Relaxed structures from a DFT study of HCHO adsorbed on amorphous HfO2 with 6.7 OH per nm²

They can include metastable forms and reference structures, such as a clean host or a free molecule. Learned potentials proposed many of the starting structures, and made any amorphous part.

A slab (CH16Hf28O64), relaxed in r2SCAN+rVV10 with the first 49 atoms held:
109
Lattice="11.0452 0 0 -0.3012 10.8186 0 0 0 30" pbc="T T F"
H 3.936 6.808 5
O 4.146 7.473 5.655
H 0.503 1.544 6.021
H 2.618 3.776 6.006
O 1.034 0.885 6.479
O 1.971 3.436 6.627
H 6.892 8.544 6.691
O 1.544 9.102 6.869
O 9.528 8.735 7.066
Hf 3.057 7.979 7.209
H 4.377 10.627 7.22
O 2.018 6.307 7.3
O 4.565 9.685 7.311
O 6.901 8.257 7.61
Hf -0.088 9.996 7.559
O 10.165 4.413 7.75
Hf 2.333 1.742 7.914
O 4.261 1.958 7.916
Hf 1.026 4.792 7.981
H 6.879 6.044 7.958
O 9.872 0.572 8.287
O 6.962 5.309 8.578
O 7.571 2.533 8.751
Hf 8.725 8.243 8.782
O 1.72 0.124 8.932
Hf 5.617 9.168 9.042
O 1.548 3.061 9.13
Hf 8.717 4.309 9.109
O 3.958 7.954 9.117
Hf 5.618 2.347 9.356
O 9.403 6.454 9.389
O 10.53 9.066 9.431
O 5.564 0.263 9.567
Hf 8.797 1.012 9.78
O 7.66 9.826 9.836
O 0.983 5.385 9.872
O 5.046 4.194 9.951
O 6.887 7.56 9.973
O 9.74 2.813 10.215
Hf 6.206 5.764 10.69
O 1.466 8.172 10.661
Hf 0.733 10.249 10.7
Hf -0.152 6.857 10.828
Hf 0.517 3.438 10.92
O 7.726 4.499 10.956
O 4.279 2.079 11.061
O 6.846 1.814 11.203
Hf 3.387 7.977 11.179
O 5.192 9.052 11.168
O 9.972 0.176 11.257
O 4.181 6.127 11.35
O 1.004 1.494 11.354
Hf 5.159 0.298 11.632
O 10.287 5.047 11.601
O 2.786 10.188 11.559
Hf 7.385 8.702 11.742
Hf 4.045 3.95 11.816
O 9.413 8.104 11.788
O 2.075 4.036 12.152
O 6.751 6.9 12.473
O 6.698 10.471 12.48
Hf 7.483 3.157 12.593
O 5.806 4.32 12.61
O 0.445 9.912 12.732
O 0.387 6.877 12.927
Hf 10.777 1.067 12.992
O -0.06 3.157 13.192
O 2.998 8.109 13.249
O 8.851 1.742 13.277
O 4.473 0.059 13.539
Hf 10.232 5.154 13.587
Hf 10.142 8.614 13.747
O 3.859 2.779 13.811
O 8.293 4.699 13.835
O 7.951 8.783 13.822
Hf 2.247 10.083 13.759
O 6.533 1.913 14.047
H 5.765 4.915 13.983
Hf 7.888 0.151 14.143
O 1.538 1.232 14.089
Hf 1.875 3.324 14.09
O 3.249 5.259 14.184
Hf 7.433 6.72 14.385
Hf 1.895 6.82 14.375
O 9.613 10.536 14.398
O 9.475 6.851 14.618
O 0.769 5.014 14.818
Hf 4.836 1.45 14.946
O 5.87 5.361 14.896
O 0.994 8.639 14.871
O 6.492 0.013 15.692
O 3.07 10.814 15.702
O 6.728 7.734 15.944
Hf 4.174 4.929 15.96
H 6.065 9.922 16.016
O 2.611 3.392 16.109
O 2.838 6.597 16.275
H 2.692 0.2 16.351
O 5.191 3.024 16.424
H 6.139 3.201 16.468
H 6.244 7.246 16.63
H 1.971 3.64 16.785
H 2.885 7.235 16.989
O 5.279 5.906 17.439
H 4.118 3.681 18.349
O 3.683 4.545 18.324
C 4.696 5.571 18.617
H 4.127 6.391 19.077
H 5.405 5.161 19.349

A slab (CH16Hf28O64), relaxed in r2SCAN+rVV10 with the first 49 atoms held:
109
Lattice="11.0452 0 0 -0.3012 10.8186 0 0 0 30" pbc="T T F"
H 3.936 6.808 5
O 4.146 7.473 5.655
H 0.503 1.544 6.021
H 2.618 3.776 6.006
O 1.034 0.885 6.479
O 1.971 3.436 6.627
H 6.892 8.544 6.691
O 1.544 9.102 6.869
O 9.528 8.735 7.066
Hf 3.057 7.979 7.209
H 4.377 10.627 7.22
O 2.018 6.307 7.3
O 4.565 9.685 7.311
O 6.901 8.257 7.61
Hf -0.088 9.996 7.559
O 10.165 4.413 7.75
Hf 2.333 1.742 7.914
O 4.261 1.958 7.916
Hf 1.026 4.792 7.981
H 6.879 6.044 7.958
O 9.872 0.572 8.287
O 6.962 5.309 8.578
O 7.571 2.533 8.751
Hf 8.725 8.243 8.782
O 1.72 0.124 8.932
Hf 5.617 9.168 9.042
O 1.548 3.061 9.13
Hf 8.717 4.309 9.109
O 3.958 7.954 9.117
Hf 5.618 2.347 9.356
O 9.403 6.454 9.389
O 10.53 9.066 9.431
O 5.564 0.263 9.567
Hf 8.797 1.012 9.78
O 7.66 9.826 9.836
O 0.983 5.385 9.872
O 5.046 4.194 9.951
O 6.887 7.56 9.973
O 9.74 2.813 10.215
Hf 6.206 5.764 10.69
O 1.466 8.172 10.661
Hf 0.733 10.249 10.7
Hf -0.152 6.857 10.828
Hf 0.517 3.438 10.92
O 7.726 4.499 10.956
O 4.279 2.079 11.061
O 6.846 1.814 11.203
Hf 3.387 7.977 11.179
O 5.192 9.052 11.168
O 9.967 0.161 11.247
O 0.985 1.481 11.339
O 4.176 6.113 11.331
O 2.793 10.166 11.542
Hf 5.176 0.3 11.639
O 10.293 5.037 11.592
Hf 4.031 3.998 11.777
O 9.401 8.091 11.797
Hf 7.375 8.717 11.763
O 2.086 3.883 12.161
O 6.736 6.891 12.475
O 6.684 10.467 12.539
Hf 7.486 3.12 12.593
O 5.784 4.256 12.605
O 0.447 9.896 12.722
O 0.392 6.864 12.918
Hf 10.778 1.058 12.978
O 8.851 1.718 13.232
O -0.079 3.152 13.225
O 3.016 8.109 13.245
O 4.395 0.169 13.51
Hf 10.231 5.15 13.576
Hf 10.151 8.589 13.749
Hf 2.236 10.077 13.747
O 8.293 4.675 13.825
H 5.827 4.834 13.93
O 7.944 8.76 13.86
O 3.21 5.217 14.011
O 1.56 1.228 14.067
O 6.547 1.893 14.103
Hf 1.858 3.313 14.149
Hf 7.934 0.154 14.226
O 3.902 2.872 14.254
Hf 7.42 6.696 14.377
Hf 1.925 6.804 14.375
O 9.647 10.509 14.369
O 9.458 6.826 14.624
O 0.747 5.036 14.823
O 5.913 5.261 14.861
O 0.988 8.613 14.861
Hf 4.908 1.312 15.062
O 6.106 10.617 15.637
H 7.735 3.221 15.712
O 3.079 10.681 15.699
Hf 4.183 4.669 15.775
O 6.601 7.629 15.947
H 5.995 9.678 15.877
O 8.573 1.429 16.133
O 2.363 3.564 16.242
O 2.956 6.444 16.171
C 8.32 2.587 16.391
H 2.453 10.734 16.426
H 6.023 7.12 16.534
O 5.059 2.783 16.615
H 1.695 4.149 16.619
H 3.157 6.891 16.996
H 8.694 3.022 17.332
O 4.882 5.495 17.498
H 4.947 2.709 17.566
H 5.627 5.117 17.967

A slab (CH16Hf28O64), relaxed in r2SCAN+rVV10 with the first 49 atoms held:
109
Lattice="11.0452 0 0 -0.3012 10.8186 0 0 0 30" pbc="T T F"
H 3.936 6.808 5
O 4.146 7.473 5.655
H 0.503 1.544 6.021
H 2.618 3.776 6.006
O 1.034 0.885 6.479
O 1.971 3.436 6.627
H 6.892 8.544 6.691
O 1.544 9.102 6.869
O 9.528 8.735 7.066
Hf 3.057 7.979 7.209
H 4.377 10.627 7.22
O 2.018 6.307 7.3
O 4.565 9.685 7.311
O 6.901 8.257 7.61
Hf -0.088 9.996 7.559
O 10.165 4.413 7.75
Hf 2.333 1.742 7.914
O 4.261 1.958 7.916
Hf 1.026 4.792 7.981
H 6.879 6.044 7.958
O 9.872 0.572 8.287
O 6.962 5.309 8.578
O 7.571 2.533 8.751
Hf 8.725 8.243 8.782
O 1.72 0.124 8.932
Hf 5.617 9.168 9.042
O 1.548 3.061 9.13
Hf 8.717 4.309 9.109
O 3.958 7.954 9.117
Hf 5.618 2.347 9.356
O 9.403 6.454 9.389
O 10.53 9.066 9.431
O 5.564 0.263 9.567
Hf 8.797 1.012 9.78
O 7.66 9.826 9.836
O 0.983 5.385 9.872
O 5.046 4.194 9.951
O 6.887 7.56 9.973
O 9.74 2.813 10.215
Hf 6.206 5.764 10.69
O 1.466 8.172 10.661
Hf 0.733 10.249 10.7
Hf -0.152 6.857 10.828
Hf 0.517 3.438 10.92
O 7.726 4.499 10.956
O 4.279 2.079 11.061
O 6.846 1.814 11.203
Hf 3.387 7.977 11.179
O 5.192 9.052 11.168
O 9.967 0.161 11.247
O 0.985 1.481 11.34
O 4.176 6.113 11.331
O 2.793 10.166 11.542
Hf 5.176 0.3 11.639
O 10.293 5.038 11.592
Hf 4.031 3.997 11.777
O 9.401 8.091 11.797
Hf 7.375 8.717 11.763
O 2.086 3.884 12.161
O 6.736 6.891 12.475
O 6.684 10.467 12.538
Hf 7.486 3.121 12.592
O 5.785 4.256 12.605
O 0.447 9.897 12.722
O 0.392 6.865 12.918
Hf 10.778 1.058 12.978
O 8.851 1.718 13.232
O -0.079 3.153 13.224
O 3.016 8.11 13.245
O 4.395 0.169 13.51
Hf 10.231 5.15 13.576
Hf 10.15 8.589 13.749
Hf 2.236 10.077 13.747
O 8.293 4.675 13.825
H 5.828 4.834 13.928
O 7.944 8.76 13.86
O 3.21 5.219 14.011
O 1.56 1.229 14.067
O 6.546 1.893 14.102
Hf 1.858 3.313 14.148
Hf 7.934 0.155 14.226
O 3.901 2.873 14.249
Hf 7.42 6.696 14.377
Hf 1.925 6.805 14.375
O 9.647 10.509 14.369
O 9.458 6.827 14.624
O 0.747 5.036 14.823
O 5.914 5.26 14.86
O 0.987 8.614 14.861
Hf 4.907 1.314 15.06
O 6.105 10.618 15.637
H 7.716 3.22 15.713
O 3.078 10.683 15.699
Hf 4.183 4.672 15.774
O 6.598 7.628 15.946
H 5.992 9.68 15.876
O 8.571 1.434 16.131
O 2.365 3.564 16.241
O 2.956 6.445 16.171
C 8.309 2.59 16.39
H 2.452 10.738 16.425
H 6.019 7.118 16.531
O 5.059 2.784 16.613
H 1.696 4.149 16.618
H 3.156 6.894 16.995
H 8.682 3.028 17.331
O 4.883 5.497 17.497
H 4.938 2.713 17.562
H 5.631 5.122 17.965

A slab (CH16Hf28O64), relaxed in r2SCAN+rVV10 with the first 49 atoms held:
109
Lattice="11.0452 0 0 -0.3012 10.8186 0 0 0 30" pbc="T T F"
H 3.936 6.808 5
O 4.146 7.473 5.655
H 0.503 1.544 6.021
H 2.618 3.776 6.006
O 1.034 0.885 6.479
O 1.971 3.436 6.627
H 6.892 8.544 6.691
O 1.544 9.102 6.869
O 9.528 8.735 7.066
Hf 3.057 7.979 7.209
H 4.377 10.627 7.22
O 2.018 6.307 7.3
O 4.565 9.685 7.311
O 6.901 8.257 7.61
Hf -0.088 9.996 7.559
O 10.165 4.413 7.75
Hf 2.333 1.742 7.914
O 4.261 1.958 7.916
Hf 1.026 4.792 7.981
H 6.879 6.044 7.958
O 9.872 0.572 8.287
O 6.962 5.309 8.578
O 7.571 2.533 8.751
Hf 8.725 8.243 8.782
O 1.72 0.124 8.932
Hf 5.617 9.168 9.042
O 1.548 3.061 9.13
Hf 8.717 4.309 9.109
O 3.958 7.954 9.117
Hf 5.618 2.347 9.356
O 9.403 6.454 9.389
O 10.53 9.066 9.431
O 5.564 0.263 9.567
Hf 8.797 1.012 9.78
O 7.66 9.826 9.836
O 0.983 5.385 9.872
O 5.046 4.194 9.951
O 6.887 7.56 9.973
O 9.74 2.813 10.215
Hf 6.206 5.764 10.69
O 1.466 8.172 10.661
Hf 0.733 10.249 10.7
Hf -0.152 6.857 10.828
Hf 0.517 3.438 10.92
O 7.726 4.499 10.956
O 4.279 2.079 11.061
O 6.846 1.814 11.203
Hf 3.387 7.977 11.179
O 5.192 9.052 11.168
O 9.96 0.162 11.264
O 0.983 1.477 11.342
O 4.172 6.113 11.334
O 2.798 10.176 11.543
Hf 5.158 0.304 11.631
O 10.297 5.036 11.593
Hf 7.375 8.697 11.744
Hf 4.028 3.997 11.773
O 9.401 8.092 11.782
O 2.088 3.885 12.166
O 6.733 6.885 12.468
O 6.682 10.457 12.497
Hf 7.473 3.124 12.619
O 5.772 4.247 12.619
O 0.457 9.898 12.734
O 0.384 6.875 12.911
Hf 10.791 1.06 12.992
O -0.07 3.149 13.227
O 3.012 8.124 13.24
O 8.861 1.722 13.259
O 4.405 0.227 13.502
Hf 10.225 5.146 13.578
Hf 10.143 8.592 13.733
O 8.279 4.699 13.809
O 7.943 8.759 13.831
Hf 2.269 10.107 13.754
H 5.774 4.886 13.946
O 3.214 5.207 14.029
Hf 7.912 0.132 14.145
O 1.573 1.219 14.075
O 6.57 1.864 14.107
Hf 1.872 3.318 14.168
O 3.891 2.852 14.288
Hf 1.943 6.777 14.344
Hf 7.426 6.687 14.377
O 9.63 10.514 14.401
O 9.467 6.837 14.618
O 0.747 5.046 14.811
O 5.864 5.339 14.857
O 0.976 8.607 14.883
Hf 4.928 1.335 15.108
O 3.18 10.633 15.685
O 6.249 10.702 15.711
Hf 4.181 4.707 15.844
O 6.704 7.642 15.983
H 6.152 9.779 16.011
O 2.352 3.608 16.247
O 2.922 6.507 16.169
H 2.899 10.225 16.52
O 5.058 2.84 16.584
H 1.67 4.17 16.631
H 6.188 7.107 16.601
H 2.882 7.143 16.9
H 0.46 9.822 16.972
H 0.324 7.974 17.219
C 0.963 8.871 17.196
H 5.493 2.981 17.428
O 2.135 8.831 17.541
O 4.944 5.349 17.576
H 4.634 6.025 18.177

A slab (CH16Hf28O64), relaxed in r2SCAN+rVV10 with the first 49 atoms held:
109
Lattice="11.0452 0 0 -0.3012 10.8186 0 0 0 30" pbc="T T F"
H 3.936 6.808 5
O 4.146 7.473 5.655
H 0.503 1.544 6.021
H 2.618 3.776 6.006
O 1.034 0.885 6.479
O 1.971 3.436 6.627
H 6.892 8.544 6.691
O 1.544 9.102 6.869
O 9.528 8.735 7.066
Hf 3.057 7.979 7.209
H 4.377 10.627 7.22
O 2.018 6.307 7.3
O 4.565 9.685 7.311
O 6.901 8.257 7.61
Hf -0.088 9.996 7.559
O 10.165 4.413 7.75
Hf 2.333 1.742 7.914
O 4.261 1.958 7.916
Hf 1.026 4.792 7.981
H 6.879 6.044 7.958
O 9.872 0.572 8.287
O 6.962 5.309 8.578
O 7.571 2.533 8.751
Hf 8.725 8.243 8.782
O 1.72 0.124 8.932
Hf 5.617 9.168 9.042
O 1.548 3.061 9.13
Hf 8.717 4.309 9.109
O 3.958 7.954 9.117
Hf 5.618 2.347 9.356
O 9.403 6.454 9.389
O 10.53 9.066 9.431
O 5.564 0.263 9.567
Hf 8.797 1.012 9.78
O 7.66 9.826 9.836
O 0.983 5.385 9.872
O 5.046 4.194 9.951
O 6.887 7.56 9.973
O 9.74 2.813 10.215
Hf 6.206 5.764 10.69
O 1.466 8.172 10.661
Hf 0.733 10.249 10.7
Hf -0.152 6.857 10.828
Hf 0.517 3.438 10.92
O 7.726 4.499 10.956
O 4.279 2.079 11.061
O 6.846 1.814 11.203
Hf 3.387 7.977 11.179
O 5.192 9.052 11.168
O 9.96 0.163 11.262
O 0.982 1.477 11.34
O 4.171 6.114 11.33
O 2.798 10.18 11.549
Hf 5.162 0.304 11.632
O 10.298 5.037 11.595
Hf 7.381 8.696 11.745
Hf 4.026 4.003 11.767
O 9.403 8.091 11.786
O 2.088 3.873 12.163
O 6.731 6.885 12.468
O 6.689 10.459 12.492
Hf 7.481 3.125 12.613
O 5.773 4.241 12.607
O 0.454 9.898 12.731
O 0.386 6.875 12.917
Hf 10.791 1.06 12.991
O -0.07 3.15 13.23
O 3.012 8.117 13.238
O 8.861 1.72 13.257
O 4.426 0.177 13.523
Hf 10.223 5.15 13.58
Hf 10.147 8.591 13.747
Hf 2.263 10.098 13.744
O 8.281 4.693 13.805
O 7.944 8.763 13.831
H 5.79 4.859 13.93
O 3.21 5.201 14.014
Hf 7.915 0.128 14.145
O 1.576 1.22 14.074
O 6.569 1.867 14.096
Hf 1.868 3.324 14.166
O 3.902 2.862 14.304
Hf 7.413 6.69 14.379
Hf 1.943 6.781 14.357
O 9.631 10.517 14.395
O 9.455 6.835 14.616
O 0.75 5.046 14.811
O 5.877 5.303 14.846
O 0.982 8.613 14.878
Hf 4.934 1.331 15.092
O 3.127 10.682 15.707
O 6.246 10.704 15.711
Hf 4.187 4.691 15.828
O 6.632 7.651 15.944
H 6.146 9.777 16.003
O 2.353 3.598 16.248
O 2.95 6.482 16.161
H 6.043 7.163 16.54
O 5.037 2.809 16.619
H 1.68 4.16 16.648
H 1.536 8.909 16.555
H 1.766 0.306 16.82
H 3.108 7.061 16.916
C 2.402 10.561 16.928
O 2.156 9.228 17.245
H 5.432 2.812 17.492
O 4.936 5.543 17.489
H 3.297 0.166 17.743
H 5.677 5.226 18.007
